Relaxed structures: Ta(110) on TiAl-ended Ti3AlN(001) (antiperovskite structure)

The metal film is strained to fit the substrate, and the learned potential PET-MAD placed it. DFT then relaxed the substrate's upper half and the film's two nearest planes, with the rest of the film rigid.

The substrate's slab alone (8 Al, 8 N and 24 Ti atoms), relaxed in r2SCAN+rVV10:
40
Lattice="8.2094 0 0 0 8.2094 0 0 0 26.8739" pbc="T T F"
N 2.053 2.053 5.5
N 6.158 2.053 5.5
N 2.053 6.157 5.5
N 6.158 6.157 5.5
Ti 2.052 0 5.819
Ti 6.157 0 5.819
Ti 0.001 2.052 5.82
Ti 4.105 2.052 5.82
Ti 2.052 4.105 5.819
Ti 6.157 4.105 5.819
Ti 0.001 6.157 5.82
Ti 4.105 6.157 5.82
Al 0 0 7.698
Al 4.105 0 7.698
Ti 2.052 2.052 7.698
Ti 6.157 2.052 7.698
Al 0 4.105 7.698
Al 4.105 4.105 7.698
Ti 2.052 6.157 7.698
Ti 6.157 6.157 7.698
Ti 2.052 0 9.75
Ti 6.157 0 9.75
Ti 0 2.052 9.75
N 2.052 2.052 9.75
Ti 4.105 2.052 9.75
N 6.157 2.052 9.75
Ti 2.052 4.105 9.75
Ti 6.157 4.105 9.75
Ti 0 6.157 9.75
N 2.052 6.157 9.75
Ti 4.105 6.157 9.75
N 6.157 6.157 9.75
Al 0 -0.001 11.757
Al 4.105 -0.001 11.757
Ti 2.052 2.052 11.779
Ti 6.157 2.052 11.779
Al 0 4.104 11.757
Al 4.105 4.104 11.757
Ti 2.052 6.157 11.779
Ti 6.157 6.157 11.779

The strained film alone (36 Ta atoms), relaxed in r2SCAN+rVV10:
36
Lattice="8.2094 0 0 0 8.2094 0 0 0 26.8739" pbc="T T F"
Ta 2.594 0.024 14.037
Ta 5.331 0.936 14.037
Ta 8.067 1.848 14.037
Ta 2.594 2.76 14.037
Ta 5.331 3.673 14.037
Ta 8.067 4.585 14.037
Ta 2.594 5.497 14.037
Ta 5.331 6.409 14.037
Ta 8.067 7.321 14.037
Ta 6.698 0.023 16.323
Ta 1.225 0.936 16.323
Ta 3.961 1.848 16.323
Ta 6.698 2.76 16.323
Ta 1.225 3.672 16.323
Ta 3.961 4.584 16.323
Ta 6.698 5.496 16.323
Ta 1.225 6.409 16.323
Ta 3.961 7.321 16.323
Ta 2.593 0.022 18.663
Ta 5.33 0.935 18.663
Ta 8.066 1.847 18.663
Ta 2.593 2.759 18.663
Ta 5.33 3.671 18.663
Ta 8.066 4.583 18.663
Ta 2.593 5.495 18.663
Ta 5.33 6.408 18.663
Ta 8.066 7.32 18.663
Ta 6.698 0.022 20.993
Ta 1.225 0.935 20.993
Ta 3.961 1.847 20.993
Ta 6.698 2.759 20.993
Ta 1.225 3.671 20.993
Ta 3.961 4.583 20.993
Ta 6.698 5.495 20.993
Ta 1.225 6.408 20.993
Ta 3.961 7.32 20.993
